Relaxed structures from a DFT study of interstitial H near the interface of HfO2/SiO2 on Si(001)

They can include metastable forms and reference structures, such as a clean host or a free molecule. Learned potentials proposed many of the starting structures, and made any amorphous part.

A periodic cell (H5Hf33O130Si122, charge -1), relaxed in r2SCAN:
290
Lattice="10.8885 0 0 0 10.8885 0 1.0762 -0.3654 37.9438" pbc="T T T"
O 2.854 2.737 0.12
O 8.317 8.118 0.172
Si 4.034 3.861 0.284
Si 9.461 9.274 0.259
Si 1.594 1.741 0.417
Si 2.002 7.055 0.376
Si 4.1 9.392 0.413
Si 7.2 6.979 0.493
Si 7.51 1.804 0.567
Si 9.181 3.584 0.6
Si 0.241 8.155 1.54
Si 2.827 0.058 1.61
Si 5.673 2.787 1.649
Si 8.485 0.026 1.711
Si 3.029 5.47 1.717
Si 5.633 8.204 1.738
Si 0.103 2.774 1.849
Si 8.309 5.393 1.79
Si 4.271 1.386 2.976
Si 9.783 6.801 2.997
Si 1.53 9.539 2.997
Si 7.033 9.582 3.045
Si 1.561 4.167 3.07
Si 4.343 6.813 3.127
Si 9.785 1.302 3.191
Si 6.928 4.112 3.155
Si 5.63 0.036 4.385
Si 2.929 2.748 4.378
Si 8.35 2.714 4.439
Si 0.214 5.498 4.441
Si 2.913 8.199 4.387
Si 8.402 8.175 4.37
Si 0.258 -0.042 4.494
Si 5.646 5.476 4.532
Si 1.606 1.382 5.792
Si 6.982 1.373 5.785
Si 4.253 4.092 5.803
Si 9.734 4.098 5.778
Si 7.053 6.848 5.807
Si 1.568 6.855 5.785
Si 9.735 9.507 5.796
Si 4.285 9.553 5.768
Si 8.362 0.003 7.117
Si 0.214 2.735 7.141
Si 5.638 2.742 7.143
Si 2.91 5.482 7.138
Si 5.658 8.201 7.147
Si 2.953 0.032 7.166
Si 8.39 5.46 7.16
Si 0.204 8.169 7.168
Si 4.316 1.393 8.533
Si 9.714 1.364 8.487
Si 1.566 4.125 8.498
Si 7.001 4.098 8.502
Si 4.288 6.818 8.505
Si 9.738 6.816 8.539
Si 1.569 9.541 8.504
Si 7.026 9.56 8.514
Si 11.056 -0.019 9.846
Si 5.704 0.05 9.882
Si 8.34 2.712 9.855
Si 2.968 2.808 9.851
Si 5.644 5.453 9.871
Si 11.093 5.452 9.884
Si 2.941 8.193 9.871
Si 8.364 8.184 9.886
Si 1.571 1.392 11.075
Si 9.684 4.085 11.192
Si 1.557 6.839 11.229
Si 6.985 6.822 11.234
Si 4.358 9.552 11.202
Si 7.001 1.413 11.314
Si 4.349 4.101 11.303
Si 9.704 9.532 11.287
Si 2.983 0.113 12.412
Si 11.069 2.664 12.436
Si 2.963 5.531 12.573
Si 8.362 5.475 12.562
Si 5.677 8.2 12.643
Si 11.072 8.152 12.64
Si 8.321 -0.01 12.669
Si 5.778 2.85 12.754
Si 1.551 4.059 13.694
Si 1.67 9.618 13.732
Si 9.803 1.301 13.914
Si 4.315 1.365 13.908
Si 9.679 6.767 14.015
Si 4.196 6.949 14.029
Si 7.012 9.532 14.139
Si 7.227 4.349 14.292
Si 2.639 2.526 15.05
Si 0.579 0.191 15.147
Si 10.973 5.143 15.105
Si 8.834 2.932 15.233
Si 3.274 8.809 15.202
Si 5.09 10.435 15.215
H 8.152 5.283 15.301
Si 5.776 5.885 15.357
Si 8.164 7.873 15.477
O 1.583 1.4 15.606
O 10.079 3.901 15.766
O 6.756 7.119 15.828
H 0.895 5.803 16.156
O 3.057 3.34 16.406
H 5.368 -0.038 16.623
O 8.252 2.151 16.564
O 11.203 10.269 16.564
O 2.493 8.668 16.685
O 5.062 5.469 16.775
O 8.871 8.078 16.97
Si 1.278 9.365 17.521
O 6.5 3.582 17.843
Si 7.872 2.733 18.014
Si 2.605 3.368 17.951
O 10.043 5.909 17.988
O 1.09 3.972 18.126
Si 5.315 4.649 18.121
Si 9.78 7.498 18.178
O 11.211 8.251 18.212
O 2.685 1.874 18.551
O 9.223 3.483 18.561
Si 10.514 4.497 18.645
O 3.849 4.165 18.662
O 1.942 10.242 18.72
O 7.413 1.56 19.014
O 5.951 5.55 19.318
Si 2.066 0.756 19.514
O 9.015 7.724 19.636
O 0.575 1.301 19.9
O 6.669 10.093 19.997
O 10.728 4.774 20.225
Si 7.53 0.572 20.265
O 9.128 0.281 20.438
Si 6.377 5.182 20.828
O 2.93 0.594 20.876
Si 10.394 1.05 21.053
O 7.824 4.544 21.133
Si 9.2 7.989 21.222
Hf 5.999 8.805 21.304
O 5.28 4.149 21.468
O 6.362 6.66 21.527
O 10.354 8.966 21.601
O 7.086 1.217 21.673
O 3.253 5.766 21.676
Hf 9.727 4.479 21.82
O 10.033 2.429 21.912
O 4.147 8.242 21.909
O 7.85 8.563 22.048
O 9.332 6.59 22.101
O 2.834 3.155 22.183
Si 3.88 4.37 22.206
O 1.546 7.706 22.159
O 11.045 0.292 22.338
Si 3.01 7.193 22.38
O 5.403 10.274 22.583
Hf 3.135 1.043 22.781
Hf 0.687 9.245 23.127
O 11.287 4.824 23.16
Hf 7.576 6.633 23.329
O 2.581 9.967 23.295
Hf 6.572 0.853 23.545
O 4.892 1.958 23.588
O 1.585 1.82 23.748
O 6.462 5.01 23.837
O 3.831 4.604 23.866
Hf 10.429 1.549 23.955
O 8.404 1.988 24.024
O 8.853 4.872 23.97
O 3.337 7.21 24.057
O 5.875 7.615 24.057
Hf 4.437 9.194 24.125
Hf 1.837 3.834 24.184
Hf 10.42 6.045 24.735
O 11.455 7.84 24.666
O 10.626 10.611 24.738
O 8.714 7.459 24.794
O 6.212 10.15 24.904
Hf 7.501 3.614 25.021
Hf 5.034 5.929 24.996
O 3.71 0.342 25.071
O 10.991 3.076 25.268
O 1.367 5.489 25.478
O 6.571 1.677 25.556
Hf 4.532 2.204 25.721
O 2.708 3.017 25.913
O 5.581 4.016 25.948
Hf 2.148 7.324 26.014
O 3.707 8.778 26.033
O 6.688 6.281 26.34
O 3.749 6.029 26.518
O 8.594 9.777 26.53
O 9.779 6.006 26.614
Hf 6.811 -0.235 26.763
Hf 8.288 7.592 26.786
Hf 10.514 10.428 26.792
O 1.447 0.78 26.857
O 7.988 3.764 26.917
O 1.272 9.127 26.874
Hf 3.014 10.48 26.906
O 9.915 1.458 27.046
Hf 0.93 2.72 27.163
O 4.681 0.902 27.362
O 6.482 8.828 27.566
Hf 6.499 4.921 27.902
O 9.964 7.954 28.026
O 1.935 6.912 28.077
O 7.256 1.141 28.201
O 10.381 3.921 28.208
O 2.228 3.8 28.327
Hf 8.867 2.503 28.385
O 4.892 3.682 28.473
Hf 3.369 5.479 28.501
O 8.015 6.177 28.558
Hf 9.947 5.863 28.753
O 5.213 6.399 28.857
O 2.765 9.726 28.873
O 10.611 10.341 28.879
Hf 0.825 8.519 28.981
Hf 5.586 1.886 29.212
O 0.915 1.874 29.354
O 7.289 3.476 29.412
Hf 5.752 8.339 29.394
O 5.398 10.497 29.671
O 3.715 1.516 29.903
O 11.059 6.944 30.117
Hf 2.345 2.98 30.207
O 9.27 1.888 30.279
O 2.892 5.122 30.387
O 7.368 8.213 30.372
Hf 3.592 10.372 30.528
Hf 10.889 0.497 30.589
O 9.527 4.672 30.744
O 4.392 8.481 30.895
O 0.913 9.368 30.89
O 5.839 2.509 31.244
Hf 7.918 3.252 31.402
O 1.931 0.864 31.61
O 1.043 3.694 31.66
Si 7.7 8.41 31.942
Si 10.565 4.511 31.964
O 3.492 3.388 32.075
O 7.059 4.936 32.077
Hf 11.154 7.875 32.145
O 9.161 7.847 32.198
O 9.869 0.097 32.279
O 2.383 7.219 32.262
O 7.452 9.957 32.316
Si 4.819 2.604 32.519
Hf 2.502 5.191 32.468
O 7.797 1.711 32.627
O 11.224 5.822 32.626
O 3.194 9.843 32.704
O 6.49 7.596 32.76
Si 8.397 0.252 32.927
O 4.246 1.12 32.883
O 4.712 5.951 32.947
Si 2.731 0.481 32.999
Hf 4.043 7.959 32.965
O 9.744 3.6 33.066
Si 6.363 5.943 33.097
O 5.431 3.319 33.85
O 11.179 8.729 33.93
O 1.909 0.783 34.318
O 2.427 5.208 34.426
O 8.249 0.073 34.548
O 7.173 5.84 34.508
Si 9.967 3.446 34.731
O 3.4 7.625 34.817
O 11.494 2.889 35.062
O 8.769 2.518 35.25
O 9.242 7.473 35.233
O 3.472 2.545 35.319
O 9.623 4.922 35.278
Si 1.942 1.963 35.447
Si 5.1 2.803 35.382
Si 2.427 6.461 35.449
Si 10.738 8.147 35.364
O 6.183 1.572 35.52
Si 8.47 6.068 35.477
Si 7.797 1.247 35.565
O 11.805 6.985 35.72
O 5.43 3.813 36.615
O 10.796 9.231 36.599
O 1.852 1.275 36.908
O 2.853 5.896 36.909
O 7.85 6.002 36.973
O 8.149 0.789 37.06
H 5.822 9.596 37.141
H 10.735 3.634 37.208
O 4.096 7.89 37.871

A periodic cell (H5Hf33O130Si122, net moment 1 μB), relaxed in r2SCAN:
290
Lattice="10.8885 0 0 0 10.8885 0 1.0762 -0.3654 37.9438" pbc="T T T"
O 2.842 2.749 0.136
O 8.305 8.134 0.189
Si 4.024 3.872 0.283
Si 9.453 9.286 0.258
Si 1.581 1.751 0.414
Si 1.993 7.062 0.373
Si 4.091 9.403 0.41
Si 7.192 6.989 0.491
Si 7.502 1.815 0.565
Si 9.172 3.596 0.6
Si 0.231 8.163 1.537
Si 2.815 0.069 1.607
Si 5.663 2.797 1.646
Si 8.475 0.037 1.71
Si 3.019 5.479 1.718
Si 5.622 8.213 1.736
Si 0.091 2.783 1.85
Si 8.298 5.404 1.791
Si 4.259 1.395 2.971
Si 9.773 6.812 2.994
Si 1.518 9.549 2.992
Si 7.023 9.591 3.042
Si 6.912 4.123 3.149
Si 1.55 4.176 3.068
Si 4.331 6.823 3.123
Si 9.773 1.313 3.189
Si 5.617 0.044 4.378
Si 8.333 2.726 4.428
Si 2.917 2.755 4.373
Si 0.202 5.508 4.437
Si 2.9 8.208 4.379
Si 8.391 8.184 4.366
Si 0.245 -0.035 4.489
Si 5.633 5.486 4.529
Si 1.593 1.388 5.786
Si 6.969 1.383 5.773
Si 4.239 4.099 5.798
Si 9.714 4.108 5.766
Si 1.557 6.865 5.778
Si 7.044 6.854 5.803
Si 9.724 9.515 5.793
Si 4.271 9.56 5.759
Si 8.349 0.018 7.105
Si 5.626 2.748 7.133
Si 11.077 2.742 7.121
Si 2.895 5.49 7.131
Si 5.647 8.209 7.135
Si 2.938 0.033 7.159
Si 8.38 5.467 7.161
Si 11.083 8.175 7.164
Si 4.301 1.399 8.517
Si 9.703 1.372 8.478
Si 1.526 4.136 8.473
Si 6.988 4.099 8.496
Si 4.28 6.826 8.492
Si 9.729 6.826 8.539
Si 1.558 9.543 8.504
Si 7.013 9.573 8.494
Si 11.041 -0.011 9.837
Si 2.92 2.806 9.804
Si 5.681 0.044 9.863
Si 8.336 2.721 9.852
Si 5.638 5.464 9.857
Si 11.08 5.458 9.887
Si 2.938 8.194 9.863
Si 8.351 8.205 9.869
Si 1.556 1.394 11.064
Si 4.274 4.129 11.235
Si 9.676 4.088 11.204
Si 1.565 6.833 11.226
Si 6.978 6.84 11.215
Si 4.35 9.553 11.197
Si 7.017 1.372 11.289
Si 9.693 9.546 11.281
Si 2.958 0.097 12.393
Si 11.074 2.674 12.43
Si 5.591 2.726 12.591
Si 2.962 5.54 12.605
Si 8.338 5.497 12.551
Si 5.673 8.2 12.633
Si 11.091 8.172 12.602
Si 8.307 -0.032 12.707
Si 1.544 4.051 13.713
Si 1.685 9.601 13.742
Si 6.703 4.37 13.799
Si 9.879 1.24 13.891
Si 4.265 1.313 13.933
Si 9.723 6.793 13.969
Si 4.216 6.98 14.05
Si 6.997 9.486 14.172
H 7.747 3.357 14.704
Si 2.626 2.524 15.071
Si 10.971 5.176 15.1
Si 0.613 0.153 15.165
Si 3.274 8.81 15.231
Si 5.773 5.858 15.325
Si 5.095 10.42 15.252
Si 9.023 2.743 15.373
Si 8.232 7.845 15.481
O 1.567 1.402 15.622
O 9.942 4.032 15.767
O 7.033 6.784 15.795
H 0.88 5.828 16.162
O 3.056 3.342 16.41
H 5.376 -0.014 16.646
O 11.215 10.251 16.577
O 8.404 2.038 16.695
O 5.081 5.428 16.733
O 2.499 8.662 16.705
O 8.912 8.092 16.966
Si 1.294 9.367 17.557
O 6.589 3.592 17.73
Si 2.634 3.371 17.971
O 10.069 5.922 18.003
Si 7.926 2.738 18.083
O 1.125 4.001 18.138
Si 5.379 4.622 18.092
Si 9.796 7.51 18.208
O 11.229 8.257 18.245
O 2.696 1.877 18.557
O 9.27 3.508 18.599
O 3.919 4.136 18.64
Si 10.558 4.53 18.698
O 1.965 10.258 18.73
O 7.374 1.638 19.105
O 6.02 5.513 19.283
Si 2.086 0.767 19.544
O 9.008 7.742 19.638
O 0.595 1.312 19.914
O 6.669 10.118 20.012
Si 7.539 0.585 20.307
O 10.776 4.815 20.263
O 9.144 0.309 20.401
Si 6.403 5.196 20.824
O 2.954 0.602 20.893
Si 10.4 1.066 21.061
O 7.845 4.551 21.131
Si 9.205 8.01 21.23
Hf 6 8.834 21.336
O 5.291 4.177 21.457
O 6.384 6.684 21.496
O 10.373 8.98 21.58
O 7.133 1.2 21.73
O 3.258 5.779 21.675
O 10.039 2.447 21.91
Hf 9.74 4.494 21.85
O 4.147 8.255 21.886
O 9.336 6.609 22.098
O 7.864 8.59 22.059
O 2.863 3.161 22.188
Si 3.895 4.388 22.21
O 1.551 7.717 22.161
O 11.028 0.3 22.348
Si 3.016 7.208 22.379
O 5.385 10.306 22.607
Hf 3.164 1.056 22.809
Hf 0.691 9.255 23.131
O 11.303 4.839 23.17
Hf 7.587 6.658 23.334
O 2.58 9.978 23.303
Hf 6.583 0.858 23.596
O 4.915 1.984 23.616
O 1.594 1.83 23.744
O 6.475 5.035 23.831
O 3.841 4.628 23.867
Hf 10.437 1.559 23.971
O 8.415 2.007 24.045
O 8.867 4.886 23.964
O 5.881 7.64 24.036
O 3.347 7.233 24.056
Hf 4.432 9.214 24.145
Hf 1.852 3.845 24.194
O 11.461 7.85 24.67
O 10.633 10.622 24.747
Hf 10.43 6.055 24.751
O 8.723 7.47 24.799
O 6.216 10.154 24.929
Hf 7.508 3.632 25.026
Hf 5.044 5.949 24.995
O 3.718 0.357 25.072
O 11.004 3.09 25.273
O 1.379 5.5 25.488
O 6.586 1.686 25.586
Hf 4.546 2.221 25.75
O 2.719 3.029 25.917
O 5.591 4.034 25.938
Hf 2.155 7.336 26.023
O 3.714 8.79 26.047
O 6.694 6.294 26.337
O 3.76 6.043 26.519
O 8.598 9.789 26.542
O 9.786 6.015 26.623
Hf 6.812 -0.231 26.794
Hf 8.294 7.606 26.797
Hf 10.517 10.441 26.802
O 1.452 0.794 26.861
O 7.995 3.779 26.921
O 1.275 9.137 26.881
Hf 3.015 10.492 26.919
O 9.921 1.473 27.051
Hf 0.934 2.732 27.173
O 4.689 0.899 27.372
O 6.494 8.824 27.58
Hf 6.504 4.932 27.902
O 9.968 7.962 28.035
O 1.943 6.923 28.084
O 7.266 1.147 28.222
O 10.387 3.933 28.217
O 2.237 3.807 28.333
Hf 8.873 2.515 28.394
O 4.902 3.675 28.452
Hf 3.371 5.488 28.503
O 8.016 6.191 28.56
Hf 9.948 5.873 28.765
O 5.218 6.398 28.863
O 2.764 9.739 28.879
O 10.614 10.352 28.885
Hf 0.828 8.53 28.989
Hf 5.593 1.897 29.222
O 0.918 1.884 29.358
O 7.292 3.49 29.417
Hf 5.758 8.337 29.407
O 5.404 10.497 29.673
O 3.722 1.524 29.911
O 11.065 6.954 30.125
Hf 2.348 2.986 30.215
O 9.275 1.904 30.288
O 2.902 5.127 30.391
O 7.372 8.213 30.385
Hf 3.6 10.379 30.534
Hf 10.892 0.508 30.597
O 9.527 4.688 30.749
O 4.393 8.485 30.902
O 0.912 9.38 30.897
O 5.84 2.524 31.25
Hf 7.919 3.265 31.408
O 1.934 0.877 31.614
O 1.043 3.708 31.661
Si 10.565 4.524 31.967
Si 7.701 8.418 31.954
O 3.489 3.396 32.084
O 7.06 4.948 32.083
O 9.162 7.858 32.215
Hf 11.155 7.886 32.151
O 9.87 0.108 32.286
O 2.384 7.23 32.268
O 7.451 9.967 32.321
Si 4.819 2.615 32.525
Hf 2.503 5.202 32.47
O 7.796 1.723 32.634
O 11.225 5.833 32.634
O 3.197 9.854 32.709
O 6.488 7.607 32.771
Si 8.396 0.263 32.93
O 4.249 1.131 32.893
Si 2.734 0.492 33.003
O 4.71 5.96 32.953
Hf 4.043 7.97 32.972
O 9.743 3.612 33.069
Si 6.361 5.953 33.103
O 5.429 3.332 33.856
O 11.183 8.739 33.938
O 1.909 0.793 34.322
O 2.422 5.216 34.431
O 7.17 5.848 34.515
O 8.247 0.083 34.553
Si 9.964 3.456 34.732
O 3.399 7.633 34.826
O 11.49 2.9 35.069
O 9.24 7.483 35.244
O 8.767 2.53 35.258
O 3.469 2.555 35.331
O 9.623 4.931 35.285
Si 1.937 1.973 35.446
Si 5.096 2.813 35.383
Si 10.737 8.156 35.368
O 6.18 1.584 35.529
Si 8.469 6.076 35.478
Si 2.424 6.469 35.45
Si 7.794 1.259 35.564
O 11.805 6.997 35.736
O 5.422 3.823 36.622
O 10.79 9.242 36.605
O 1.842 1.286 36.91
O 2.85 5.9 36.913
O 7.847 6.01 36.977
O 8.144 0.798 37.062
H 5.814 9.609 37.142
H 10.733 3.651 37.213
O 4.085 7.902 37.88

A periodic cell (H5Hf33O130Si122, charge -1), relaxed in r2SCAN:
290
Lattice="10.8885 0 0 0 10.8885 0 1.0762 -0.3654 37.9438" pbc="T T T"
O 2.84 2.748 0.119
O 8.306 8.128 0.173
Si 4.021 3.869 0.294
Si 9.45 9.283 0.27
Si 1.582 1.75 0.425
Si 1.99 7.063 0.389
Si 4.087 9.4 0.424
Si 7.19 6.989 0.502
Si 7.498 1.813 0.58
Si 9.167 3.592 0.613
Si 2.813 0.068 1.618
Si 0.228 8.163 1.551
Si 8.472 0.034 1.72
Si 5.658 2.795 1.658
Si 3.016 5.477 1.729
Si 5.622 8.212 1.747
Si 8.295 5.404 1.801
Si 0.091 2.781 1.858
Si 4.255 1.395 2.985
Si 9.769 6.812 3.008
Si 1.515 9.55 3.006
Si 1.547 4.173 3.081
Si 4.329 6.822 3.135
Si 7.021 9.589 3.056
Si 9.771 1.311 3.2
Si 6.907 4.126 3.16
Si 5.614 0.044 4.388
Si 8.329 2.726 4.432
Si 2.913 2.755 4.388
Si 0.2 5.507 4.447
Si 2.897 8.208 4.389
Si 8.388 8.183 4.381
Si 0.244 -0.034 4.5
Si 5.63 5.487 4.54
Si 1.59 1.387 5.803
Si 6.968 1.383 5.782
Si 4.239 4.101 5.813
Si 9.71 4.108 5.775
Si 1.553 6.865 5.789
Si 7.04 6.852 5.819
Si 9.724 9.516 5.807
Si 4.269 9.561 5.771
Si 8.348 0.023 7.112
Si 5.626 2.747 7.142
Si 11.072 2.745 7.13
Si 2.892 5.491 7.141
Si 5.644 8.211 7.146
Si 2.937 0.034 7.171
Si 8.378 5.467 7.171
Si 11.082 8.175 7.175
Si 4.302 1.398 8.526
Si 9.701 1.375 8.489
Si 1.516 4.142 8.478
Si 6.985 4.101 8.506
Si 4.278 6.827 8.502
Si 9.729 6.824 8.547
Si 1.556 9.544 8.516
Si 7.01 9.582 8.501
Si 11.04 -0.007 9.839
Si 2.92 2.813 9.8
Si 5.681 0.048 9.867
Si 8.337 2.723 9.861
Si 5.636 5.466 9.854
Si 11.076 5.461 9.89
Si 2.937 8.196 9.871
Si 8.346 8.207 9.869
Si 1.558 1.396 11.06
Si 4.282 4.131 11.237
Si 9.68 4.091 11.215
Si 1.563 6.83 11.233
Si 6.976 6.834 11.212
Si 4.356 9.555 11.204
Si 7.017 1.369 11.297
Si 9.694 9.549 11.282
Si 2.961 0.101 12.379
Si 11.078 2.671 12.417
Si 8.332 5.501 12.536
Si 5.588 2.731 12.582
Si 2.972 5.542 12.6
Si 5.675 8.195 12.623
Si 11.089 8.173 12.597
Si 8.314 -0.031 12.701
Si 1.547 4.051 13.702
Si 1.684 9.609 13.73
Si 6.673 4.402 13.769
Si 9.894 1.235 13.882
Si 4.267 1.312 13.921
Si 9.719 6.787 13.96
Si 4.221 6.984 14.043
Si 6.999 9.484 14.161
H 7.785 3.376 14.644
Si 2.631 2.523 15.053
Si 10.972 5.174 15.083
Si 0.621 0.161 15.151
Si 3.278 8.819 15.206
Si 5.097 10.422 15.233
Si 9.031 2.756 15.336
Si 5.777 5.865 15.311
Si 8.23 7.844 15.464
O 1.576 1.404 15.629
O 9.959 4.031 15.781
O 7.031 6.79 15.809
H 0.88 5.833 16.145
O 3.067 3.338 16.402
H 5.384 -0.014 16.628
O 11.217 10.258 16.571
O 8.394 2.058 16.666
O 5.085 5.427 16.727
O 2.507 8.665 16.694
O 8.913 8.097 16.96
Si 1.3 9.368 17.534
O 6.583 3.588 17.764
Si 2.639 3.373 17.954
O 10.069 5.926 18.008
Si 7.931 2.736 18.058
O 1.129 3.999 18.135
Si 5.374 4.627 18.082
Si 9.802 7.517 18.189
O 11.235 8.262 18.239
O 2.701 1.883 18.561
O 9.272 3.504 18.599
O 3.915 4.142 18.64
Si 10.559 4.527 18.678
O 1.967 10.254 18.724
O 7.403 1.619 19.083
O 6.007 5.522 19.284
Si 2.086 0.764 19.527
O 9.02 7.748 19.635
O 0.594 1.309 19.91
O 6.675 10.116 20.012
Si 7.544 0.586 20.297
O 10.776 4.805 20.253
O 9.145 0.296 20.427
Si 6.397 5.193 20.815
O 2.948 0.601 20.887
Si 10.407 1.062 21.06
O 7.841 4.555 21.137
Si 9.208 8.006 21.224
Hf 6.003 8.826 21.321
O 5.29 4.172 21.459
O 6.374 6.677 21.501
O 10.364 8.98 21.602
O 7.122 1.21 21.716
O 3.259 5.779 21.678
Hf 9.743 4.492 21.832
O 10.043 2.442 21.913
O 4.151 8.256 21.901
O 9.339 6.604 22.097
O 7.86 8.578 22.054
O 2.856 3.163 22.187
Si 3.894 4.386 22.207
O 1.552 7.718 22.165
O 11.047 0.303 22.347
Si 3.016 7.206 22.383
O 5.398 10.296 22.6
Hf 3.156 1.055 22.795
Hf 0.694 9.256 23.135
O 11.301 4.835 23.168
Hf 7.585 6.646 23.326
O 2.586 9.978 23.304
Hf 6.583 0.858 23.58
O 4.91 1.975 23.607
O 1.597 1.831 23.749
O 6.473 5.027 23.836
O 3.842 4.623 23.866
Hf 10.439 1.561 23.965
O 8.416 2.002 24.042
O 8.865 4.883 23.967
O 5.882 7.63 24.043
O 3.346 7.227 24.06
Hf 4.438 9.209 24.138
Hf 1.851 3.845 24.192
Hf 10.428 6.055 24.745
O 11.46 7.85 24.673
O 10.634 10.623 24.746
O 8.718 7.465 24.795
O 6.219 10.153 24.923
Hf 7.51 3.628 25.026
Hf 5.044 5.944 24.998
O 3.721 0.353 25.078
O 11.004 3.087 25.274
O 1.377 5.5 25.486
O 6.583 1.685 25.577
Hf 4.543 2.216 25.741
O 2.719 3.029 25.918
O 5.59 4.029 25.944
Hf 2.155 7.334 26.023
O 3.715 8.788 26.044
O 6.693 6.293 26.342
O 3.759 6.04 26.52
O 8.6 9.788 26.539
O 9.785 6.016 26.62
Hf 6.815 -0.228 26.786
Hf 8.295 7.602 26.793
Hf 10.52 10.439 26.802
O 1.455 0.792 26.861
O 7.996 3.777 26.921
O 1.278 9.137 26.882
Hf 3.019 10.489 26.918
O 9.923 1.47 27.054
Hf 0.936 2.731 27.174
O 4.69 0.904 27.372
O 6.492 8.832 27.578
Hf 6.506 4.931 27.905
O 9.97 7.962 28.032
O 1.945 6.923 28.084
O 7.266 1.149 28.217
O 10.388 3.934 28.215
O 2.237 3.808 28.333
Hf 8.874 2.515 28.396
O 4.901 3.683 28.464
Hf 3.375 5.487 28.507
O 8.019 6.19 28.56
Hf 9.951 5.873 28.765
O 5.219 6.403 28.863
O 2.768 9.74 28.882
O 10.616 10.351 28.886
Hf 0.83 8.529 28.991
Hf 5.593 1.898 29.224
O 0.919 1.884 29.357
O 7.294 3.489 29.418
Hf 5.756 8.343 29.406
O 5.406 10.505 29.678
O 3.721 1.527 29.908
O 11.066 6.952 30.122
Hf 2.348 2.989 30.216
O 9.278 1.903 30.287
O 2.899 5.129 30.392
O 7.37 8.216 30.383
Hf 3.601 10.383 30.538
Hf 10.893 0.507 30.599
O 9.53 4.688 30.747
O 4.394 8.49 30.902
O 0.91 9.379 30.898
O 5.839 2.526 31.25
Hf 7.921 3.266 31.412
O 1.934 0.876 31.613
O 1.043 3.706 31.664
Si 10.565 4.523 31.969
Si 7.702 8.417 31.952
O 3.49 3.397 32.083
O 7.059 4.949 32.081
O 9.163 7.854 32.205
Hf 11.156 7.887 32.159
O 9.87 0.109 32.285
O 2.384 7.23 32.269
O 7.455 9.965 32.321
Si 4.82 2.616 32.527
Hf 2.504 5.202 32.477
O 7.795 1.719 32.627
O 11.226 5.833 32.632
O 3.194 9.854 32.708
O 6.49 7.606 32.769
Si 8.397 0.262 32.934
O 4.248 1.128 32.882
Si 2.732 0.492 33.005
O 4.711 5.961 32.952
Hf 4.042 7.97 32.978
O 9.739 3.613 33.067
Si 6.361 5.953 33.106
O 5.428 3.331 33.857
O 11.174 8.743 33.939
O 1.906 0.794 34.32
O 2.428 5.219 34.432
O 7.17 5.847 34.515
O 8.245 0.085 34.554
Si 9.962 3.456 34.737
O 3.397 7.634 34.825
O 11.489 2.899 35.061
O 8.761 2.529 35.248
O 9.236 7.483 35.236
O 3.467 2.554 35.318
O 9.62 4.933 35.28
Si 5.094 2.813 35.391
Si 10.731 8.158 35.374
O 6.177 1.581 35.522
Si 1.936 1.972 35.453
Si 8.466 6.077 35.486
Si 2.422 6.47 35.46
Si 7.791 1.258 35.573
O 11.799 6.994 35.719
O 5.422 3.823 36.623
O 10.791 9.239 36.608
O 1.843 1.284 36.91
O 2.843 5.906 36.919
O 7.844 6.01 36.979
O 8.142 0.802 37.066
H 5.807 9.603 37.149
H 10.715 3.638 37.217
O 4.083 7.898 37.88
